Relaxed structures: P212121 GeF2(100) on Pnma NaMgF3(010)

2 cells of GeF2(100) on 3 of NaMgF3(010), with [010] along [001]; the film is strained by +3.5% and +2.7% in the plane and −1.8% along its normal. The learned potential PET-MAD placed the film on the substrate, for up to three pairs of terminations. DFT then relaxed up to 6 Å on each side of the interface, with the rest of the substrate held and the rest of the film rigid, and the same atoms of each slab alone.

The interface (162 F, 36 Ge, 30 Mg and 30 Na atoms), relaxed in r2SCAN+rVV10:
258
Lattice="5.2688 0 0 0 16.3263 0 0 0 53.76" pbc="T T F"
F 3.044 2.548 7.458
F 4.857 5.267 7.459
F 3.044 7.99 7.458
F 4.857 10.709 7.459
F 3.044 13.432 7.458
F 4.857 16.151 7.459
Na 2.703 0.33 7.634
Na 5.2 3.05 7.63
Na 2.703 5.772 7.634
Na 5.2 8.492 7.63
Na 2.703 11.214 7.634
Na 5.2 13.934 7.63
F 1.023 1.641 9.002
F 1.608 4.364 9.004
F 1.023 7.083 9.002
F 1.608 9.806 9.004
F 1.023 12.525 9.002
F 1.608 15.248 9.004
Mg 0.01 0.006 9.358
Mg 2.622 2.728 9.357
Mg 0.01 5.449 9.358
Mg 2.622 8.17 9.357
Mg 0.01 10.891 9.358
Mg 2.622 13.612 9.357
F 3.666 1.087 9.736
F 4.236 3.808 9.738
F 3.666 6.529 9.736
F 4.236 9.25 9.738
F 3.666 11.971 9.736
F 4.236 14.692 9.738
F 0.498 0.169 11.268
Na 5.188 2.422 11.286
F 2.134 2.887 11.268
Na 2.712 5.144 11.284
F 0.498 5.611 11.268
Na 5.188 7.864 11.286
F 2.134 8.329 11.268
Na 2.712 10.586 11.284
F 0.498 11.053 11.268
Na 5.188 13.307 11.286
F 2.134 13.772 11.268
Na 2.712 16.028 11.284
F 3.683 1.101 12.791
F 4.22 3.822 12.791
F 3.683 6.543 12.791
F 4.22 9.264 12.791
F 3.683 11.985 12.791
F 4.22 14.706 12.791
Mg 0 0 13.171
Mg 2.634 2.721 13.171
Mg 0 5.442 13.171
Mg 2.634 8.163 13.171
Mg 0 10.884 13.171
Mg 2.634 13.605 13.171
F 1.048 1.62 13.552
F 1.586 4.341 13.552
F 1.048 7.062 13.552
F 1.586 9.783 13.552
F 1.048 12.504 13.552
F 1.586 15.225 13.552
Na 2.56 0.296 15.06
F 3.143 2.548 15.06
Na 0.074 3.017 15.06
F 4.76 5.269 15.06
Na 2.56 5.738 15.06
F 3.143 7.99 15.06
Na 0.074 8.459 15.06
F 4.76 10.711 15.06
Na 2.56 11.18 15.06
F 3.143 13.432 15.06
Na 0.074 13.901 15.06
F 4.76 16.153 15.06
F 1.048 1.62 16.567
F 1.586 4.341 16.567
F 1.048 7.062 16.567
F 1.586 9.783 16.567
F 1.048 12.504 16.567
F 1.586 15.225 16.567
Mg 0 0 16.948
Mg 2.634 2.721 16.948
Mg 0 5.442 16.948
Mg 2.634 8.163 16.948
Mg 0 10.884 16.948
Mg 2.634 13.605 16.948
F 3.683 1.101 17.328
F 4.22 3.822 17.328
F 3.683 6.543 17.328
F 4.22 9.264 17.328
F 3.683 11.985 17.328
F 4.22 14.706 17.328
F 0.509 0.173 18.836
Na 5.195 2.425 18.836
F 2.125 2.894 18.836
Na 2.708 5.146 18.836
F 0.509 5.615 18.836
Na 5.195 7.867 18.836
F 2.125 8.336 18.836
Na 2.708 10.588 18.836
F 0.509 11.057 18.836
Na 5.195 13.309 18.836
F 2.125 13.778 18.836
Na 2.708 16.031 18.836
F 4.205 9.268 20.325
F 3.682 11.999 20.305
F 3.705 1.11 20.353
F 4.234 3.814 20.36
F 3.676 6.531 20.374
F 4.211 14.719 20.354
Mg 2.648 2.713 20.734
Mg 2.628 8.164 20.746
Mg 5.255 10.889 20.703
Mg 2.636 13.598 20.729
Mg 5.267 5.439 20.756
Mg 0 16.318 20.762
F 1.081 1.599 21.131
F 1.037 7.054 21.14
F 1.561 9.782 21.107
F 1.047 12.503 21.137
F 1.589 4.329 21.167
F 1.579 15.209 21.16
F 3.187 2.558 22.647
Na 0.121 2.983 22.595
F 3.138 8.04 22.636
F 4.698 10.755 22.562
Na 2.504 11.139 22.646
F 3.175 13.42 22.618
Na 2.53 0.201 22.742
F 4.741 5.209 22.683
Na 2.536 5.786 22.724
Na 0.073 8.472 22.673
Na 0.111 13.91 22.719
F 4.762 16.174 22.69
F 1.093 7.058 24.11
F 1.497 9.748 24.123
F 1.078 1.549 24.155
F 1.479 4.231 24.238
F 1.128 12.439 24.184
F 1.506 15.119 24.272
Mg 5.196 10.905 24.395
Mg 2.647 2.657 24.477
Mg 5.217 5.621 24.547
Mg 2.706 13.583 24.489
Mg 2.643 8.209 24.594
Mg 5.203 16.308 24.667
F 3.589 6.521 24.843
F 4.211 9.302 24.87
F 3.652 1.139 25.03
F 3.714 12.008 25
F 4.152 14.717 24.965
F 4.203 3.748 25.16
Ge 0.389 3.406 26.468
F 0.386 5.259 26.478
F 0.518 0.207 26.612
F 2.064 8.237 26.617
Ge 0.222 10.751 27.094
Ge 2.004 16.189 27.639
F 4.447 3.391 27.884
F 4.128 9.839 27.886
F 2.239 1.584 28.024
F 5.158 12.177 28.172
Ge 2.53 8.356 28.377
F 1.499 10.024 28.383
Ge 2.79 4.335 28.703
Ge 2.991 12.883 28.751
F 0.61 7.602 29.082
F 4.026 5.663 29.314
F 0.767 16.084 29.312
F 4.053 14.199 29.538
F 1.439 13.658 30.034
F 3.267 11.734 30.123
F 3.159 3.348 30.165
F 1.314 5.326 30.189
Ge 0.086 6.617 30.603
Ge 0.339 14.961 30.786
Ge 0.019 2.587 30.903
Ge 0.044 10.813 30.976
F 4.146 1.324 31.722
F 2.283 7.577 31.73
F 4.104 9.569 31.702
F 2.323 15.713 31.708
F 4.917 3.826 32.201
F 1.486 1.841 32.27
F 1.486 10.004 32.27
F 4.928 12.048 32.283
Ge 2.669 0.599 33.063
Ge 2.797 4.694 33.073
Ge 2.669 8.762 33.063
Ge 2.797 12.857 33.073
F 4.005 5.923 33.843
F 4.005 14.086 33.843
F 0.595 7.905 33.891
F 0.595 16.068 33.891
F 3.195 3.486 34.405
F 3.195 11.649 34.405
F 1.355 5.461 34.463
F 1.355 13.624 34.463
Ge 0.033 2.631 35.238
Ge 0.168 6.715 35.219
Ge 0.033 10.794 35.238
Ge 0.168 14.878 35.219
F 4.107 1.395 36.005
F 2.269 7.577 36.043
F 4.107 9.558 36.005
F 2.269 15.741 36.043
F 1.486 1.841 36.603
F 4.876 3.803 36.585
F 1.486 10.004 36.603
F 4.876 11.967 36.585
Ge 2.669 0.599 37.396
Ge 2.797 4.694 37.406
Ge 2.669 8.762 37.396
Ge 2.797 12.857 37.406
F 4.005 5.923 38.176
F 0.595 7.905 38.224
F 4.005 14.086 38.176
F 0.595 16.068 38.224
F 3.195 3.486 38.737
F 3.195 11.649 38.737
F 1.355 5.461 38.796
F 1.355 13.624 38.796
Ge 0.033 2.631 39.571
Ge 0.168 6.715 39.552
Ge 0.033 10.794 39.571
Ge 0.168 14.878 39.552
F 4.107 1.395 40.338
F 4.107 9.558 40.338
F 2.269 7.577 40.376
F 2.269 15.741 40.376
F 4.957 3.859 40.874
F 4.957 12.022 40.874
F 1.486 1.845 40.977
F 1.486 10.008 40.977
Ge 2.688 0.606 41.707
Ge 2.688 8.769 41.707
Ge 2.816 4.702 41.878
Ge 2.816 12.865 41.878
F 0.603 7.827 42.735
F 0.603 15.99 42.735
F 4.101 5.823 42.76
F 4.101 13.987 42.76
F 3.167 3.343 43.025
F 3.167 11.506 43.025
F 1.453 5.387 43.319
F 1.453 13.55 43.319
Ge 0.123 2.713 44.026
Ge 0.123 10.876 44.026
Ge 0.201 6.623 44.052
Ge 0.201 14.786 44.052
F 4.155 1.406 44.901
F 4.155 9.569 44.901
F 2.368 7.644 45.073
F 2.368 15.807 45.073
F 4.957 3.937 45.221
F 4.957 12.1 45.221
F 1.513 1.955 45.423
F 1.513 10.119 45.423
Ge 2.818 0.831 46.177
Ge 2.818 8.994 46.177

The strained slab of P212121 GeF2(100) alone (72 F and 36 Ge atoms), relaxed in r2SCAN+rVV10:
108
Lattice="5.2688 0 0 0 16.3263 0 0 0 33.6" pbc="T T F"
Ge 0.188 2.382 7.069
Ge 0.183 10.534 7.054
F 4.177 1.262 7.828
F 4.17 9.409 7.81
F 2.347 7.425 7.988
F 2.342 15.589 7.992
F 5.011 3.724 8.193
F 5.001 11.878 8.178
F 1.532 1.819 8.334
F 1.533 9.964 8.316
Ge 2.869 4.726 9.117
Ge 2.875 12.886 9.115
Ge 2.734 0.485 9.201
Ge 2.737 8.643 9.2
F 4.1 5.948 9.88
F 4.111 14.108 9.874
F 0.573 7.976 10.117
F 0.581 16.139 10.115
F 3.25 3.504 10.427
F 1.473 5.495 10.435
F 3.253 11.663 10.426
F 1.481 13.655 10.432
Ge 0.22 6.639 11.296
Ge 0.228 14.801 11.298
Ge 0.045 2.589 11.388
Ge 0.046 10.748 11.382
F 4.115 1.371 12.171
F 4.128 9.521 12.174
F 2.337 7.502 12.258
F 2.34 15.656 12.264
F 4.915 3.834 12.675
F 4.91 11.988 12.668
F 1.491 1.827 12.762
F 1.491 9.991 12.762
Ge 2.674 0.586 13.555
Ge 2.802 4.68 13.565
Ge 2.674 8.749 13.555
Ge 2.802 12.844 13.565
F 4.01 5.909 14.335
F 4.01 14.072 14.335
F 0.6 7.891 14.383
F 0.6 16.055 14.383
F 3.201 3.473 14.896
F 3.201 11.636 14.896
F 1.361 5.447 14.955
F 1.361 13.611 14.955
Ge 0.038 2.617 15.73
Ge 0.173 6.702 15.71
Ge 0.038 10.78 15.73
Ge 0.173 14.865 15.71
F 4.112 1.382 16.497
F 2.275 7.564 16.535
F 4.112 9.545 16.497
F 2.275 15.727 16.535
F 1.491 1.827 17.095
F 4.882 3.79 17.076
F 1.491 9.991 17.095
F 4.882 11.953 17.076
Ge 2.674 0.586 17.888
Ge 2.802 4.68 17.898
Ge 2.674 8.749 17.888
Ge 2.802 12.844 17.898
F 4.01 5.909 18.668
F 0.6 7.891 18.716
F 4.01 14.072 18.668
F 0.6 16.055 18.716
F 3.201 3.473 19.229
F 3.201 11.636 19.229
F 1.361 5.447 19.288
F 1.361 13.611 19.288
Ge 0.173 6.702 20.043
Ge 0.173 14.865 20.043
Ge 0.038 2.617 20.062
Ge 0.038 10.78 20.062
F 4.112 1.382 20.83
F 4.112 9.545 20.83
F 2.275 7.564 20.867
F 2.275 15.727 20.867
F 4.962 3.845 21.366
F 4.962 12.009 21.366
F 1.492 1.831 21.468
F 1.492 9.994 21.468
Ge 2.693 0.593 22.199
Ge 2.693 8.756 22.199
Ge 2.821 4.688 22.369
Ge 2.821 12.851 22.369
F 0.608 7.813 23.226
F 0.608 15.976 23.226
F 4.106 5.81 23.251
F 4.106 13.973 23.251
F 3.172 3.33 23.517
F 3.172 11.493 23.517
F 1.458 5.374 23.81
F 1.458 13.537 23.81
Ge 0.128 2.699 24.518
Ge 0.206 6.61 24.544
Ge 0.128 10.863 24.518
Ge 0.206 14.773 24.544
F 4.16 1.393 25.392
F 4.16 9.556 25.392
F 2.373 7.63 25.564
F 2.373 15.793 25.564
F 4.963 3.923 25.712
F 4.963 12.086 25.712
F 1.519 1.942 25.914
F 1.519 10.105 25.914
Ge 2.823 0.818 26.669
Ge 2.823 8.981 26.669

The interface (162 F, 36 Ge, 30 Mg and 30 Na atoms), relaxed in r2SCAN+rVV10:
258
Lattice="5.2688 0 0 0 16.3263 0 0 0 53.76" pbc="T T F"
F 3.749 1.197 7.311
F 4.151 3.922 7.3
F 3.749 6.639 7.311
F 4.151 9.364 7.3
F 3.749 12.081 7.311
F 4.151 14.806 7.3
Mg 5.191 0.027 7.767
Mg 2.713 2.751 7.768
Mg 5.191 5.469 7.767
Mg 2.713 8.193 7.768
Mg 5.191 10.911 7.767
Mg 2.713 13.635 7.768
F 1.153 1.542 8.001
F 1.48 4.262 7.998
F 1.153 6.985 8.001
F 1.48 9.704 7.998
F 1.153 12.427 8.001
F 1.48 15.146 7.998
Na 2.526 0.273 9.561
F 3.151 2.574 9.644
Na 0.113 2.989 9.56
F 4.751 5.287 9.644
Na 2.526 5.715 9.561
F 3.151 8.016 9.644
Na 0.113 8.431 9.56
F 4.751 10.729 9.644
Na 2.526 11.158 9.561
F 3.151 13.458 9.644
Na 0.113 13.873 9.56
F 4.751 16.172 9.644
F 1.056 1.612 11.125
F 1.578 4.332 11.125
F 1.056 7.054 11.125
F 1.578 9.774 11.125
F 1.056 12.496 11.125
F 1.578 15.217 11.125
Mg 2.636 2.719 11.54
Mg 5.268 5.439 11.54
Mg 2.636 8.161 11.54
Mg 5.268 10.881 11.54
Mg 2.636 13.603 11.54
Mg 5.268 16.323 11.54
F 3.689 1.108 11.926
F 4.214 3.83 11.931
F 3.689 6.55 11.926
F 4.214 9.273 11.931
F 3.689 11.992 11.926
F 4.214 14.715 11.931
F 0.509 0.173 13.435
Na 5.195 2.425 13.435
F 2.125 2.894 13.435
Na 2.708 5.146 13.435
F 0.509 5.615 13.435
Na 5.195 7.867 13.435
F 2.125 8.336 13.435
Na 2.708 10.588 13.435
F 0.509 11.057 13.435
Na 5.195 13.309 13.435
F 2.125 13.778 13.435
Na 2.708 16.031 13.435
F 3.683 1.101 14.943
F 4.22 3.822 14.943
F 3.683 6.543 14.943
F 4.22 9.264 14.943
F 3.683 11.985 14.943
F 4.22 14.706 14.943
Mg 0 0 15.323
Mg 2.634 2.721 15.323
Mg 0 5.442 15.323
Mg 2.634 8.163 15.323
Mg 0 10.884 15.323
Mg 2.634 13.605 15.323
F 1.048 1.62 15.704
F 1.586 4.341 15.704
F 1.048 7.062 15.704
F 1.586 9.783 15.704
F 1.048 12.504 15.704
F 1.586 15.225 15.704
Na 2.56 0.296 17.211
F 3.143 2.548 17.211
Na 0.074 3.017 17.211
F 4.76 5.269 17.211
Na 2.56 5.738 17.211
F 3.143 7.99 17.211
Na 0.074 8.459 17.211
F 4.76 10.711 17.211
Na 2.56 11.18 17.211
F 3.143 13.432 17.211
Na 0.074 13.901 17.211
F 4.76 16.153 17.211
F 1.048 1.62 18.719
F 1.586 4.341 18.719
F 1.048 7.062 18.719
F 1.586 9.783 18.719
F 1.048 12.504 18.719
F 1.586 15.225 18.719
Mg 0 0 19.099
Mg 2.634 2.721 19.099
Mg 0 5.442 19.099
Mg 2.634 8.163 19.099
Mg 0 10.884 19.099
Mg 2.634 13.605 19.099
F 3.683 1.101 19.48
F 4.22 3.822 19.48
F 3.683 6.543 19.48
F 4.22 9.264 19.48
F 3.683 11.985 19.48
F 4.22 14.706 19.48
F 0.514 0.23 20.982
Na 5.179 2.449 21.028
F 2.137 2.883 21.048
Na 2.722 5.13 21.01
F 0.51 5.602 21.025
Na 5.189 7.868 20.988
F 2.129 8.348 21.025
Na 2.708 10.601 20.983
F 0.512 11.041 20.995
Na 5.193 13.312 20.986
F 2.115 13.753 20.972
Na 2.707 16.015 20.989
F 4.214 14.721 22.434
F 3.68 1.06 22.543
F 3.685 6.566 22.491
F 4.242 9.275 22.534
F 3.668 12.003 22.454
F 4.191 3.839 22.558
Mg 5.245 5.457 22.939
Mg 2.646 8.172 22.945
Mg 5.257 10.954 22.885
Mg 2.637 13.622 22.883
Mg 0.018 16.286 22.857
Mg 2.638 2.693 22.994
F 1.64 15.277 23.107
F 1.05 7.077 23.339
F 1.606 9.825 23.343
F 1.025 12.553 23.252
F 1.01 1.599 23.41
F 1.548 4.313 23.393
Na 0.004 8.717 24.513
Na 2.613 0.21 24.559
F 3.23 2.375 24.837
F 4.718 5.351 24.837
F 4.759 10.868 24.766
F 3.039 13.492 24.769
F 4.918 15.855 24.805
Na 0.041 3.16 24.917
Na 2.477 5.704 24.853
F 3.172 7.951 24.856
Na 2.552 11.325 24.86
Na 5.207 13.438 25.027
Ge 4.71 6.999 26.631
F 3.16 16.027 26.636
Ge 4.882 0.295 26.664
F 1.2 12.401 26.769
F 0.995 4.025 26.858
F 3.214 6.078 27.015
F 0.182 14.746 27.287
F 4.063 8.401 27.907
Ge 1.496 13.536 28.143
F 0.417 6.176 28.191
Ge 1.452 4.586 28.519
Ge 2.367 9.223 28.505
F 4.176 0.78 28.615
Ge 2.353 1.206 28.968
F 3.405 10.663 29.2
F 0.041 12.716 29.162
F 5.029 3.915 29.26
F 2.579 8.26 30.022
F 0.67 10.259 30.052
F 2.342 16.114 30.098
F 3.086 2.32 30.325
F 0.447 1.826 30.647
Ge 4.74 11.448 30.635
Ge 4.682 3.228 31.101
Ge 4.586 7.398 31.054
Ge 4.55 15.446 31.061
F 1.623 4.163 31.84
F 3.372 14.168 31.82
F 3.347 6.263 31.881
F 1.488 12.296 31.865
F 4.087 0.345 32.337
F 4.239 8.731 32.262
F 0.727 6.582 32.404
F 0.727 14.745 32.404
Ge 2.038 1.271 33.207
Ge 1.91 5.34 33.197
Ge 2.038 9.434 33.207
Ge 1.91 13.503 33.197
F 3.246 2.5 33.977
F 5.105 4.483 34.025
F 3.246 10.663 33.977
F 5.105 12.646 34.025
F 2.436 0.064 34.538
F 2.436 8.227 34.538
F 0.596 2.038 34.597
F 0.596 10.202 34.597
Ge 4.678 3.293 35.352
Ge 4.543 7.371 35.371
Ge 4.678 11.456 35.352
Ge 4.543 15.534 35.371
F 3.348 6.136 36.139
F 3.348 14.299 36.139
F 1.51 4.155 36.176
F 1.51 12.318 36.176
F 4.117 0.381 36.718
F 0.727 6.582 36.736
F 4.117 8.544 36.718
F 0.727 14.745 36.736
Ge 2.038 1.271 37.54
Ge 1.91 5.34 37.529
Ge 2.038 9.434 37.54
Ge 1.91 13.503 37.529
F 3.246 2.5 38.309
F 3.246 10.663 38.309
F 5.105 4.483 38.357
F 5.105 12.646 38.357
F 2.436 0.064 38.871
F 0.596 2.038 38.929
F 2.436 8.227 38.871
F 0.596 10.202 38.929
Ge 4.678 3.293 39.685
Ge 4.543 7.371 39.704
Ge 4.678 11.456 39.685
Ge 4.543 15.534 39.704
F 1.51 4.155 40.509
F 3.348 6.136 40.471
F 1.51 12.318 40.509
F 3.348 14.299 40.471
F 4.198 0.437 41.008
F 4.198 8.6 41.008
F 0.727 6.585 41.11
F 0.727 14.748 41.11
Ge 1.929 5.347 41.841
Ge 1.929 13.51 41.841
Ge 2.057 1.279 42.011
Ge 2.057 9.443 42.011
F 3.342 2.401 42.893
F 5.113 4.404 42.868
F 3.342 10.564 42.893
F 5.113 12.567 42.868
F 2.408 8.084 43.159
F 2.408 16.247 43.159
F 0.694 1.965 43.452
F 0.694 10.128 43.452
Ge 4.71 3.201 44.185
Ge 4.632 7.454 44.16
Ge 4.71 11.364 44.185
Ge 4.632 15.617 44.16
F 3.396 6.147 45.034
F 3.396 14.31 45.034
F 1.609 4.221 45.206
F 1.609 12.384 45.206
F 4.198 0.514 45.354
F 4.198 8.677 45.354
F 0.754 6.696 45.556
F 0.754 14.859 45.556
Ge 2.059 5.572 46.311
Ge 2.059 13.735 46.311
